Relaxed structures from a DFT study of these cases:
- Al vacancy in Al2Lu (Fd-3m)
- Lu vacancy in Al2Lu (Fd-3m)
- interstitial Lu in Al2Lu (Fd-3m)
- interstitial Al in Al2Lu (Fd-3m)
- Al on Lu's site in Al2Lu (Fd-3m)
- Lu on Al's site in Al2Lu (Fd-3m)

They can include metastable forms and reference structures, such as a clean host or a free molecule. Learned potentials proposed many of the starting structures, and made any amorphous part.

A periodic cell (Al128Lu65), relaxed in r2SCAN:
193
Lattice="0 -15.4073 0 -15.4073 0 0 0 0 -15.4073" pbc="T T T"
Lu -11.544 -15.364 -15.364
Lu -7.747 -11.567 -15.364
Al -12.926 -12.61 -14.859
Al -10.501 -10.185 -14.859
Al -6.604 -14.518 -14.494
Al -6.707 -6.72 -14.46
Al -8.593 -1.1 -14.494
Al -0.984 -0.997 -14.46
Al -14.527 -14.53 -14.43
Al -4.792 -12.523 -14.45
Al -2.887 -10.592 -14.444
Al -0.955 -8.665 -14.439
Al -8.581 -8.584 -14.43
Al -14.446 -6.749 -14.439
Al -12.519 -4.817 -14.444
Al -4.796 -4.819 -14.443
Al -10.588 -2.911 -14.45
Al -2.885 -2.908 -14.443
Lu -1.906 -13.487 -13.476
Lu -13.427 -9.684 -13.468
Lu -5.747 -9.629 -13.488
Lu -9.624 -5.797 -13.476
Lu -1.916 -5.788 -13.481
Lu -13.482 -1.957 -13.488
Lu -5.747 -1.957 -13.481
Lu -9.19 -13.921 -13.442
Lu -11.006 -12.105 -13.139
Al -12.563 -14.525 -12.562
Al -8.586 -10.548 -12.562
Al -4.771 -14.465 -12.511
Al -14.301 -12.478 -12.494
Al -6.672 -12.532 -12.505
Al -0.934 -10.601 -12.522
Al -10.633 -8.81 -12.494
Al -2.876 -8.675 -12.513
Al -12.51 -6.77 -12.522
Al -4.799 -6.749 -12.52
Al -14.436 -4.828 -12.513
Al -6.722 -4.832 -12.515
Al -8.646 -2.933 -12.511
Al -0.954 -2.905 -12.52
Al -10.579 -1.032 -12.505
Al -2.872 -0.981 -12.515
Lu -3.831 -11.568 -11.557
Lu 0 -7.704 -11.555
Lu -11.543 -3.873 -11.557
Lu -3.84 -3.864 -11.552
Lu -7.68 -7.699 -11.548
Lu -7.616 -0.088 -11.496
Lu -0.004 -0.024 -11.548
Lu -11.728 -11.383 -10.845
Al -2.875 -14.456 -10.586
Al -10.604 -14.409 -10.619
Al -8.702 -12.507 -10.619
Al -0.951 -12.528 -10.593
Al -6.736 -10.601 -10.596
Al -4.81 -8.675 -10.595
Al -10.583 -6.753 -10.593
Al -2.884 -6.745 -10.59
Al -8.655 -4.829 -10.586
Al -0.959 -4.82 -10.59
Al -14.436 -2.893 -10.595
Al -6.721 -2.916 -10.581
Al -12.51 -0.968 -10.596
Al -4.788 -0.982 -10.581
Al -14.521 -10.535 -10.512
Al -12.576 -8.59 -10.512
Lu -13.52 -13.517 -9.593
Lu -5.772 -13.485 -9.629
Lu -9.594 -9.591 -9.593
Lu -1.939 -9.625 -9.62
Lu -13.486 -5.765 -9.62
Lu -5.771 -5.783 -9.627
Lu -9.626 -1.932 -9.629
Lu -1.921 -1.933 -9.627
Al -8.658 -14.453 -8.67
Al -0.966 -14.448 -8.66
Al -2.891 -12.522 -8.667
Al -4.819 -10.598 -8.665
Al -6.736 -8.667 -8.665
Al -8.663 -6.738 -8.66
Al -0.981 -6.723 -8.651
Al -10.589 -4.813 -8.667
Al -2.891 -4.813 -8.667
Al -12.513 -2.885 -8.665
Al -4.808 -2.896 -8.659
Al -14.444 -0.968 -8.665
Al -6.729 -0.975 -8.653
Al -14.498 -8.613 -8.622
Al -10.549 -12.562 -8.51
Al -12.627 -10.484 -8.419
Lu -11.554 -15.401 -7.696
Lu -7.71 -11.557 -7.696
Lu -0.024 -11.555 -7.683
Lu -11.556 -7.68 -7.683
Lu -3.861 -7.703 -7.702
Lu -7.698 -3.853 -7.703
Lu -0.001 -3.842 -7.702
Lu -3.851 -0.005 -7.703
Al -14.453 -14.449 -6.734
Al -6.739 -14.448 -6.736
Al -12.533 -12.523 -6.687
Al -4.823 -12.52 -6.74
Al -10.588 -10.578 -6.687
Al -2.902 -10.59 -6.741
Al -8.662 -8.658 -6.734
Al -0.99 -8.644 -6.724
Al -14.467 -6.713 -6.724
Al -6.736 -6.738 -6.744
Al -12.521 -4.802 -6.741
Al -4.811 -4.816 -6.742
Al -10.591 -2.881 -6.74
Al -2.888 -2.892 -6.742
Al -8.663 -0.964 -6.736
Al -0.966 -0.968 -6.744
Lu -1.938 -13.485 -5.781
Lu -5.782 -9.629 -5.78
Lu -9.626 -5.766 -5.781
Lu -1.939 -5.764 -5.773
Lu -13.482 -1.922 -5.78
Lu -5.774 -1.929 -5.782
Lu -9.631 -13.48 -5.735
Lu -13.51 -9.601 -5.738
Al -12.523 -14.454 -4.809
Al -4.822 -14.447 -4.817
Al -14.471 -12.517 -4.818
Al -6.746 -12.522 -4.805
Al -8.657 -10.588 -4.809
Al -0.989 -10.586 -4.819
Al -2.904 -8.664 -4.816
Al -10.594 -8.64 -4.818
Al -12.525 -6.715 -4.819
Al -4.815 -6.737 -4.818
Al -14.447 -4.8 -4.816
Al -6.738 -4.81 -4.825
Al -8.664 -2.882 -4.817
Al -0.966 -2.888 -4.818
Al -10.589 -0.958 -4.805
Al -2.894 -0.965 -4.825
Lu -3.865 -11.555 -3.852
Lu -7.687 -7.683 -3.868
Lu -0.021 -7.682 -3.858
Lu -3.846 -3.858 -3.863
Lu -11.556 -3.839 -3.852
Lu -0.021 -0.016 -3.868
Lu -11.56 -11.551 -3.831
Lu -7.699 -0.004 -3.848
Al -2.901 -14.451 -2.899
Al -10.6 -14.435 -2.85
Al -8.676 -12.511 -2.85
Al -0.992 -12.518 -2.905
Al -14.481 -10.57 -2.915
Al -6.736 -10.596 -2.883
Al -4.817 -8.663 -2.89
Al -12.541 -8.63 -2.915
Al -10.593 -6.711 -2.905
Al -2.891 -6.739 -2.892
Al -8.66 -4.802 -2.899
Al -0.965 -4.813 -2.892
Al -14.448 -2.886 -2.89
Al -6.727 -2.898 -2.904
Al -12.515 -0.968 -2.883
Al -4.806 -0.976 -2.904
Lu -13.552 -13.526 -2.033
Lu -9.585 -9.559 -2.033
Lu -5.776 -13.482 -1.926
Lu -1.94 -9.617 -1.935
Lu -13.494 -5.764 -1.935
Lu -5.761 -5.768 -1.938
Lu -9.629 -1.928 -1.926
Lu -1.936 -1.943 -1.938
Al -8.624 -14.487 -0.973
Al -0.991 -14.466 -0.982
Al -2.902 -12.524 -0.971
Al -12.549 -10.562 -1.035
Al -4.824 -10.595 -0.961
Al -14.454 -8.657 -0.973
Al -6.726 -8.651 -0.977
Al -8.645 -6.713 -0.982
Al -0.963 -6.741 -0.965
Al -10.587 -4.801 -0.971
Al -2.882 -4.821 -0.965
Al -12.516 -2.879 -0.961
Al -4.797 -2.906 -0.978
Al -14.46 -0.978 -0.977
Al -6.706 -0.998 -0.997
Al -10.588 -12.523 -0.816
Lu -0.092 -11.522 -0.049
Lu -3.845 -7.704 -0.003
Lu -11.589 -7.612 -0.049
Lu -7.685 -3.867 -0.013
Lu 0 -3.859 -0.003
Lu -3.836 -0.018 -0.013

A periodic cell (Al128Lu65), relaxed in r2SCAN:
193
Lattice="0 -15.4073 0 -15.4073 0 0 0 0 -15.4073" pbc="T T T"
Lu -0.076 -11.534 -15.386
Lu -11.552 -7.693 -15.404
Al -6.796 -14.472 -14.472
Al -4.947 -12.496 -14.509
Al -0.97 -8.666 -14.451
Al -4.844 -4.854 -14.457
Al -2.931 -2.95 -14.469
Al -1.015 -1.126 -14.524
Al -8.695 -0.981 -14.453
Al -12.446 -12.47 -14.449
Al -2.871 -10.689 -14.422
Al -10.572 -10.577 -14.439
Al -8.653 -8.659 -14.442
Al -6.744 -6.758 -14.444
Al -14.443 -6.734 -14.435
Al -12.523 -4.812 -14.443
Al -10.607 -2.895 -14.441
Lu -14.597 -14.341 -14.341
Lu -2.539 -14.043 -14.043
Lu -9.623 -13.483 -13.483
Lu -13.436 -9.572 -13.467
Lu -5.761 -9.649 -13.476
Lu -9.628 -5.776 -13.476
Lu -1.933 -5.807 -13.483
Lu -13.478 -1.953 -13.451
Lu -5.814 -1.958 -13.489
Al -1 -12.665 -12.665
Al -4.947 -14.509 -12.496
Al -12.446 -14.449 -12.47
Al -6.751 -12.523 -12.523
Al -8.635 -10.582 -12.517
Al -2.907 -8.667 -12.523
Al -10.564 -8.638 -12.51
Al -4.822 -6.751 -12.512
Al -12.498 -6.718 -12.506
Al -14.441 -4.801 -12.512
Al -6.75 -4.829 -12.52
Al -8.672 -2.902 -12.519
Al -0.996 -2.931 -12.514
Al -2.97 -1.099 -12.491
Al -10.573 -0.98 -12.492
Al -14.012 -12.307 -12.307
Al -0.818 -10.24 -12.323
Lu -3.737 -11.625 -11.625
Lu -7.686 -7.706 -11.551
Lu -3.871 -3.885 -11.556
Lu -7.717 -0.013 -11.555
Lu -0.076 -15.386 -11.534
Lu -11.42 -11.471 -11.471
Lu -15.356 -7.613 -11.502
Lu -11.553 -3.842 -11.547
Al -2.871 -14.422 -10.689
Al -10.572 -14.439 -10.577
Al -8.635 -12.517 -10.582
Al -6.704 -10.598 -10.598
Al -4.796 -8.673 -10.589
Al -10.567 -6.714 -10.584
Al -2.884 -6.737 -10.585
Al -8.66 -4.81 -10.586
Al -0.966 -4.803 -10.582
Al -14.452 -2.87 -10.588
Al -6.747 -2.898 -10.59
Al -12.497 -0.964 -10.56
Al -4.833 -0.979 -10.575
Al -14.347 -10.473 -10.473
Al -12.463 -8.607 -10.54
Al -0.818 -12.323 -10.24
Lu -13.436 -13.467 -9.572
Lu -5.761 -13.476 -9.649
Lu -9.589 -9.599 -9.599
Lu -1.917 -9.566 -9.566
Lu -5.778 -5.782 -9.625
Lu -13.461 -5.746 -9.608
Lu -9.622 -1.926 -9.615
Lu -1.932 -1.919 -9.64
Al -0.97 -14.451 -8.666
Al -8.653 -14.442 -8.659
Al -2.907 -12.523 -8.667
Al -4.796 -10.589 -8.673
Al -6.726 -8.668 -8.668
Al -8.653 -6.73 -8.66
Al -10.583 -4.804 -8.657
Al -2.892 -4.813 -8.668
Al -12.518 -2.882 -8.66
Al -4.824 -2.9 -8.673
Al -6.75 -0.973 -8.669
Al -14.443 -0.948 -8.666
Al -10.564 -12.51 -8.638
Al -12.463 -10.54 -8.607
Al -14.391 -8.601 -8.601
Al -0.954 -6.715 -8.642
Lu -11.552 -15.404 -7.693
Lu -7.686 -11.551 -7.706
Lu -11.525 -7.673 -7.673
Lu -3.85 -7.696 -7.696
Lu -7.708 -3.858 -7.704
Lu 0 -3.835 -7.702
Lu -3.862 -0.008 -7.717
Lu -15.356 -11.502 -7.613
Al -6.744 -14.444 -6.758
Al -4.822 -12.512 -6.751
Al -2.892 -2.892 -6.758
Al -14.443 -14.435 -6.734
Al -12.498 -12.506 -6.718
Al -10.567 -10.584 -6.714
Al -2.884 -10.585 -6.737
Al -8.653 -8.66 -6.73
Al -0.954 -8.642 -6.715
Al -14.441 -6.713 -6.713
Al -6.734 -6.744 -6.744
Al -12.514 -4.804 -6.729
Al -4.817 -4.819 -6.745
Al -10.596 -2.882 -6.741
Al -8.67 -0.962 -6.742
Al -0.964 -0.966 -6.748
Lu -9.628 -13.476 -5.776
Lu -1.933 -13.483 -5.807
Lu -5.778 -9.625 -5.782
Lu -9.629 -5.776 -5.776
Lu -1.925 -5.774 -5.774
Lu -13.482 -1.921 -5.779
Lu -5.791 -1.938 -5.795
Lu -13.461 -9.608 -5.746
Al -4.844 -14.457 -4.854
Al -2.907 -0.977 -4.852
Al -12.523 -14.443 -4.812
Al -14.441 -12.512 -4.801
Al -6.75 -12.52 -4.829
Al -8.66 -10.586 -4.81
Al -0.966 -10.582 -4.803
Al -10.583 -8.657 -4.804
Al -2.892 -8.668 -4.813
Al -12.514 -6.729 -4.804
Al -4.817 -6.745 -4.819
Al -14.444 -4.81 -4.81
Al -6.757 -4.829 -4.829
Al -8.683 -2.9 -4.827
Al -0.968 -2.897 -4.828
Al -10.598 -0.963 -4.819
Lu -3.871 -11.556 -3.885
Lu -7.708 -7.704 -3.858
Lu -11.563 -3.859 -3.859
Lu -3.872 -3.878 -3.878
Lu -7.725 -0.01 -3.87
Lu -0.011 -0.008 -3.881
Lu -11.553 -11.547 -3.842
Lu 0 -7.702 -3.835
Al -4.868 -1.009 -2.964
Al -2.931 -14.469 -2.95
Al -10.607 -14.441 -2.895
Al -8.672 -12.519 -2.902
Al -0.996 -12.514 -2.931
Al -14.452 -10.588 -2.87
Al -6.747 -10.59 -2.898
Al -12.518 -8.66 -2.882
Al -4.824 -8.673 -2.9
Al -2.892 -6.758 -2.892
Al -10.596 -6.741 -2.882
Al -8.683 -4.827 -2.9
Al -0.968 -4.828 -2.897
Al -14.448 -2.894 -2.894
Al -6.776 -2.921 -2.921
Al -12.522 -0.98 -2.909
Lu -13.478 -13.451 -1.953
Lu -5.814 -13.489 -1.958
Lu -1.967 -1.986 -1.986
Lu -9.622 -9.615 -1.926
Lu -1.932 -9.64 -1.919
Lu -13.482 -5.779 -1.921
Lu -5.791 -5.795 -1.938
Lu -9.65 -1.937 -1.937
Al -1.015 -14.524 -1.126
Al -2.97 -12.491 -1.099
Al -8.695 -14.453 -0.981
Al -10.573 -12.492 -0.98
Al -12.497 -10.56 -0.964
Al -4.833 -10.575 -0.979
Al -6.75 -8.669 -0.973
Al -8.67 -6.742 -0.962
Al -0.964 -6.748 -0.966
Al -2.907 -4.852 -0.977
Al -10.598 -4.819 -0.963
Al -4.868 -2.964 -1.009
Al -12.522 -2.909 -0.98
Al -14.454 -0.99 -0.99
Al -6.82 -1.011 -1.011
Al -14.443 -8.666 -0.948
Lu -4.086 -0.205 -0.205
Lu -7.717 -11.555 -0.013
Lu -3.862 -7.717 -0.008
Lu -7.725 -3.87 -0.01
Lu -0.011 -3.881 -0.008
Lu -11.552 -0.017 -0.017

A periodic cell (Al129Lu64), relaxed in r2SCAN:
193
Lattice="0 -15.4073 0 -15.4073 0 0 0 0 -15.4073" pbc="T T T"
Lu -7.696 -3.868 -15.402
Lu -3.835 -0.008 -15.402
Lu -11.498 -15.322 -15.35
Lu -7.789 -11.613 -15.35
Al -12.888 -12.34 -14.623
Al -10.771 -10.223 -14.623
Al -6.624 -14.5 -14.46
Al -0.989 -8.644 -14.456
Al -14.467 -6.715 -14.456
Al -8.611 -1.079 -14.46
Al -14.449 -14.454 -14.439
Al -4.799 -12.527 -14.436
Al -2.912 -10.586 -14.448
Al -8.657 -8.662 -14.439
Al -6.739 -6.747 -14.449
Al -12.525 -4.792 -14.448
Al -4.808 -4.824 -14.441
Al -10.584 -2.905 -14.436
Al -2.88 -2.896 -14.441
Al -0.957 -0.965 -14.449
Al -10.485 -12.626 -14.337
Lu -1.91 -13.485 -13.478
Lu -13.531 -9.58 -13.498
Lu -5.797 -9.648 -13.486
Lu -9.626 -5.794 -13.478
Lu -1.93 -5.774 -13.486
Lu -5.749 -1.955 -13.471
Lu -13.463 -1.907 -13.486
Lu -9.062 -14.049 -12.914
Al -4.764 -14.473 -12.49
Al -12.418 -14.414 -12.548
Al -14.449 -12.524 -12.509
Al -6.624 -12.503 -12.462
Al -8.697 -10.693 -12.548
Al -0.972 -10.588 -12.529
Al -10.587 -8.662 -12.509
Al -2.895 -8.67 -12.52
Al -4.815 -6.758 -12.52
Al -12.523 -6.732 -12.529
Al -14.441 -4.808 -12.52
Al -6.724 -4.845 -12.508
Al -8.638 -2.939 -12.49
Al -0.946 -2.889 -12.52
Al -10.608 -1.079 -12.462
Al -2.859 -0.98 -12.508
Lu -11.498 -11.613 -11.641
Lu -0.006 -7.697 -11.561
Lu -3.835 -11.561 -11.547
Lu -7.697 -7.716 -11.548
Lu -11.55 -3.868 -11.547
Lu -3.833 -3.87 -11.545
Lu -15.395 -0.007 -11.548
Lu -7.493 -0.21 -11.345
Al -2.859 -14.455 -10.576
Al -0.957 -12.514 -10.591
Al -14.439 -10.59 -10.615
Al -6.732 -10.582 -10.584
Al -12.521 -8.672 -10.615
Al -4.808 -8.675 -10.588
Al -10.597 -6.747 -10.591
Al -2.886 -6.745 -10.595
Al -8.656 -4.845 -10.576
Al -0.958 -4.817 -10.595
Al -14.436 -2.896 -10.588
Al -12.529 -0.972 -10.584
Al -10.608 -14.5 -10.476
Al -8.611 -12.503 -10.476
Al -6.694 -2.962 -10.546
Al -4.741 -1.01 -10.546
Lu -13.463 -13.477 -9.649
Lu -5.749 -13.492 -9.601
Lu -9.634 -9.648 -9.649
Lu -1.925 -9.628 -9.636
Lu -13.483 -5.779 -9.636
Lu -5.766 -5.797 -9.618
Lu -9.619 -1.955 -9.601
Lu -1.907 -1.937 -9.618
Al -0.946 -14.443 -8.666
Al -10.584 -12.527 -8.651
Al -2.88 -12.522 -8.66
Al -12.512 -10.599 -8.701
Al -4.811 -10.594 -8.663
Al -14.442 -8.669 -8.682
Al -6.736 -8.675 -8.66
Al -8.668 -6.758 -8.666
Al -0.96 -6.744 -8.678
Al -10.589 -4.824 -8.66
Al -2.875 -4.829 -8.656
Al -12.517 -2.892 -8.663
Al -14.436 -0.968 -8.66
Al -8.638 -14.473 -8.616
Al -4.783 -2.921 -8.635
Al -6.694 -1.01 -8.593
Lu -15.406 -11.553 -7.723
Lu -7.696 -11.561 -7.687
Lu -11.558 -7.705 -7.723
Lu -3.848 -7.707 -7.7
Lu -15.404 -3.856 -7.7
Lu -7.693 -3.87 -7.685
Lu -11.55 -0.008 -7.687
Lu -3.833 -0.011 -7.685
Al -12.525 -12.515 -6.764
Al -10.596 -10.586 -6.764
Al -0.973 -8.662 -6.755
Al -14.449 -6.73 -6.755
Al -6.724 -14.455 -6.711
Al -14.441 -14.443 -6.747
Al -4.808 -12.522 -6.732
Al -2.897 -10.589 -6.749
Al -8.668 -8.67 -6.747
Al -6.743 -6.745 -6.738
Al -12.522 -4.806 -6.749
Al -4.804 -4.829 -6.727
Al -10.589 -2.896 -6.732
Al -2.875 -2.9 -6.727
Al -8.656 -0.98 -6.711
Al -0.958 -0.96 -6.738
Lu -9.626 -13.485 -5.762
Lu -1.93 -13.477 -5.781
Lu -13.505 -9.606 -5.814
Lu -5.784 -9.628 -5.777
Lu -9.634 -5.774 -5.781
Lu -1.928 -5.775 -5.78
Lu -13.483 -1.92 -5.777
Lu -5.766 -1.937 -5.759
Al -12.523 -14.434 -4.824
Al -4.815 -14.443 -4.797
Al -14.467 -12.507 -4.841
Al -6.739 -12.514 -4.809
Al -8.677 -10.588 -4.824
Al -0.991 -10.586 -4.843
Al -2.903 -8.662 -4.825
Al -10.604 -8.644 -4.841
Al -12.525 -6.713 -4.843
Al -4.826 -6.744 -4.811
Al -14.449 -4.8 -4.825
Al -6.743 -4.817 -4.81
Al -8.668 -2.889 -4.797
Al -0.96 -2.878 -4.811
Al -10.597 -0.965 -4.809
Al -2.886 -0.96 -4.81
Lu -0.006 -15.402 -3.858
Lu -3.871 -11.553 -3.85
Lu -11.612 -11.499 -3.948
Lu -7.709 -7.697 -3.858
Lu -0.032 -7.671 -3.884
Lu -11.558 -3.833 -3.85
Lu -3.848 -3.856 -3.848
Lu -7.697 -0.007 -3.839
Al -10.587 -14.454 -2.893
Al -2.895 -14.443 -2.886
Al -8.657 -12.524 -2.893
Al -0.989 -12.507 -2.911
Al -6.763 -10.59 -2.883
Al -14.504 -10.539 -2.948
Al -4.83 -8.669 -2.886
Al -12.572 -8.607 -2.948
Al -10.604 -6.715 -2.911
Al -2.903 -6.73 -2.894
Al -8.668 -4.808 -2.886
Al -0.973 -4.8 -2.894
Al -14.442 -2.874 -2.886
Al -6.736 -2.896 -2.881
Al -4.808 -0.968 -2.881
Al -12.521 -0.941 -2.883
Lu -13.531 -13.465 -1.975
Lu -9.646 -9.58 -1.975
Lu -5.797 -13.477 -1.907
Lu -1.962 -9.606 -1.949
Lu -5.784 -5.779 -1.928
Lu -13.505 -5.741 -1.949
Lu -9.634 -1.907 -1.907
Lu -1.925 -1.92 -1.928
Al -10.771 -12.34 -1.332
Al -12.632 -10.479 -1.077
Al -0.972 -14.434 -0.967
Al -2.912 -12.515 -0.969
Al -4.849 -10.599 -0.957
Al -6.763 -8.672 -0.966
Al -14.504 -8.607 -1.016
Al -8.677 -6.732 -0.967
Al -0.991 -6.713 -0.969
Al -10.596 -4.792 -0.969
Al -2.897 -4.806 -0.967
Al -12.512 -2.855 -0.957
Al -4.811 -2.892 -0.961
Al -6.732 -0.972 -0.973
Al -14.439 -0.941 -0.966
Al -8.697 -14.414 -0.862
Lu -0.097 -11.499 -0.056
Lu -11.612 -7.607 -0.056
Lu -3.871 -7.705 -0.002
Lu -15.406 -3.833 -0.002

A periodic cell (Al129Lu64), relaxed in r2SCAN:
193
Lattice="0 -15.4073 0 -15.4073 0 0 0 0 -15.4073" pbc="T T T"
Lu -3.856 -15.405 -15.4
Lu -0.031 -11.553 -15.401
Lu -7.806 -11.514 -15.362
Lu -11.558 0 -15.388
Al -10.593 -9.789 -15.248
Al -12.661 -12.589 -14.495
Al -6.707 -6.704 -14.473
Al -14.478 -14.486 -14.411
Al -6.713 -14.465 -14.438
Al -4.827 -12.518 -14.436
Al -2.889 -10.594 -14.442
Al -0.951 -8.671 -14.449
Al -8.525 -8.6 -14.389
Al -14.472 -6.724 -14.446
Al -12.544 -4.762 -14.44
Al -4.798 -4.806 -14.442
Al -10.593 -2.891 -14.442
Al -2.889 -2.891 -14.442
Al -8.642 -1.02 -14.445
Al -0.979 -0.976 -14.443
Al -10.593 -11.401 -13.636
Lu -1.929 -13.491 -13.466
Lu -13.379 -9.675 -13.523
Lu -5.747 -9.636 -13.484
Lu -9.627 -5.782 -13.496
Lu -1.921 -5.785 -13.485
Lu -13.488 -1.941 -13.471
Lu -5.768 -1.939 -13.473
Lu -9.506 -13.777 -13.358
Al -10.581 -8.742 -12.59
Al -12.528 -14.484 -12.481
Al -4.802 -14.456 -12.504
Al -14.459 -12.552 -12.484
Al -6.726 -12.552 -12.485
Al -0.951 -10.601 -12.519
Al -2.876 -8.673 -12.521
Al -12.519 -6.761 -12.542
Al -4.803 -6.746 -12.524
Al -14.45 -4.824 -12.513
Al -6.73 -4.822 -12.52
Al -8.659 -2.921 -12.511
Al -0.965 -2.9 -12.515
Al -10.603 -1.027 -12.484
Al -2.888 -0.977 -12.509
Al -8.524 -10.542 -12.447
Lu -15.395 -7.725 -11.572
Lu -11.551 -3.876 -11.558
Lu -3.847 -3.861 -11.553
Lu -3.849 -11.571 -11.546
Lu -7.686 -7.7 -11.548
Lu -7.661 -0.056 -11.503
Lu -0.016 -0.031 -11.538
Lu -11.679 -11.679 -11.26
Al -2.889 -14.459 -10.578
Al -8.657 -12.556 -10.552
Al -0.976 -12.533 -10.581
Al -14.472 -10.599 -10.572
Al -6.707 -10.626 -10.551
Al -12.519 -8.694 -10.609
Al -4.803 -8.676 -10.594
Al -10.588 -6.77 -10.618
Al -2.885 -6.749 -10.597
Al -8.663 -4.834 -10.598
Al -0.963 -4.829 -10.596
Al -14.45 -2.909 -10.582
Al -6.734 -2.91 -10.582
Al -12.532 -0.996 -10.573
Al -4.807 -0.978 -10.579
Al -10.593 -14.503 -10.534
Lu -13.524 -13.534 -9.574
Lu -5.761 -13.499 -9.598
Lu -9.627 -9.649 -9.63
Lu -1.921 -9.637 -9.632
Lu -13.482 -5.795 -9.643
Lu -5.77 -5.785 -9.632
Lu -9.629 -1.95 -9.615
Lu -1.93 -1.937 -9.62
Al -0.97 -14.458 -8.651
Al -2.89 -12.528 -8.653
Al -4.798 -10.594 -8.654
Al -14.45 -8.666 -8.672
Al -6.73 -8.672 -8.669
Al -8.663 -6.75 -8.681
Al -0.963 -6.748 -8.676
Al -10.592 -4.83 -8.677
Al -2.885 -4.821 -8.669
Al -12.521 -2.907 -8.663
Al -4.809 -2.898 -8.662
Al -8.653 -14.464 -8.634
Al -10.582 -12.553 -8.602
Al -12.544 -10.592 -8.61
Al -14.451 -0.985 -8.65
Al -6.734 -0.98 -8.645
Lu -7.697 -11.566 -7.688
Lu -0.01 -11.563 -7.691
Lu -11.551 -7.71 -7.724
Lu -3.847 -7.705 -7.708
Lu -7.698 -3.856 -7.704
Lu -0.003 -3.858 -7.706
Lu -11.556 -0.015 -7.679
Lu -3.848 -0.01 -7.692
Al -8.659 -8.663 -6.769
Al -14.45 -6.734 -6.757
Al -6.734 -6.735 -6.757
Al -12.521 -4.815 -6.755
Al -14.452 -14.455 -6.72
Al -6.735 -14.455 -6.721
Al -12.526 -12.526 -6.709
Al -4.813 -12.522 -6.73
Al -10.593 -10.595 -6.739
Al -2.889 -10.595 -6.739
Al -0.965 -8.667 -6.748
Al -4.809 -4.814 -6.746
Al -10.593 -2.891 -6.739
Al -2.889 -2.891 -6.739
Al -8.664 -0.966 -6.723
Al -0.969 -0.968 -6.731
Lu -9.634 -13.479 -5.754
Lu -1.931 -13.484 -5.769
Lu -13.488 -9.624 -5.789
Lu -5.768 -9.626 -5.786
Lu -9.629 -5.767 -5.798
Lu -1.93 -5.772 -5.785
Lu -13.487 -1.926 -5.773
Lu -5.775 -1.924 -5.772
Al -8.641 -10.597 -4.867
Al -10.603 -8.636 -4.875
Al -12.522 -14.439 -4.796
Al -4.815 -14.441 -4.801
Al -14.455 -12.517 -4.808
Al -6.735 -12.523 -4.806
Al -0.979 -10.595 -4.824
Al -2.888 -8.661 -4.824
Al -12.532 -6.725 -4.843
Al -4.807 -6.732 -4.826
Al -14.451 -4.802 -4.833
Al -6.734 -4.797 -4.828
Al -8.664 -2.875 -4.814
Al -0.969 -2.884 -4.816
Al -10.593 -0.952 -4.8
Al -2.893 -0.961 -4.809
Lu -7.661 -7.655 -3.903
Lu -0.016 -7.69 -3.879
Lu -11.556 -3.832 -3.862
Lu -3.848 -3.845 -3.857
Lu -7.703 -15.394 -3.834
Lu -0.007 -15.405 -3.845
Lu -3.856 -11.552 -3.845
Lu -11.558 -11.54 -3.847
Al -10.597 -14.419 -2.859
Al -2.893 -14.44 -2.881
Al -8.666 -12.495 -2.869
Al -0.975 -12.513 -2.883
Al -14.478 -10.564 -2.926
Al -6.713 -10.59 -2.906
Al -4.802 -8.656 -2.897
Al -12.528 -8.633 -2.925
Al -10.593 -6.686 -2.943
Al -2.889 -6.731 -2.899
Al -8.653 -4.786 -2.904
Al -0.97 -4.803 -2.898
Al -14.452 -2.872 -2.895
Al -6.735 -2.873 -2.896
Al -4.815 -0.953 -2.881
Al -12.522 -0.948 -2.879
Lu -9.506 -9.51 -2.218
Lu -13.524 -5.726 -1.975
Lu -13.499 -13.489 -1.929
Lu -5.79 -13.465 -1.905
Lu -1.929 -9.618 -1.932
Lu -5.761 -5.751 -1.94
Lu -9.634 -1.906 -1.92
Lu -1.931 -1.921 -1.924
Al -0.975 -14.443 -0.954
Al -2.902 -12.516 -0.957
Al -12.661 -10.648 -1.03
Al -4.827 -10.588 -0.958
Al -14.459 -8.637 -0.993
Al -6.726 -8.637 -0.993
Al -8.657 -6.705 -0.996
Al -0.976 -6.733 -0.974
Al -10.582 -4.754 -0.994
Al -2.89 -4.805 -0.969
Al -12.526 -2.861 -0.967
Al -4.813 -2.882 -0.963
Al -14.455 -0.96 -0.957
Al -6.735 -0.958 -0.964
Al -8.666 -14.428 -0.936
Al -10.604 -12.447 -0.888
Lu -11.679 -7.412 -0.119
Lu -3.849 -7.698 -0.011
Lu -7.697 -3.841 -0.006
Lu -0.01 -3.843 -0.004
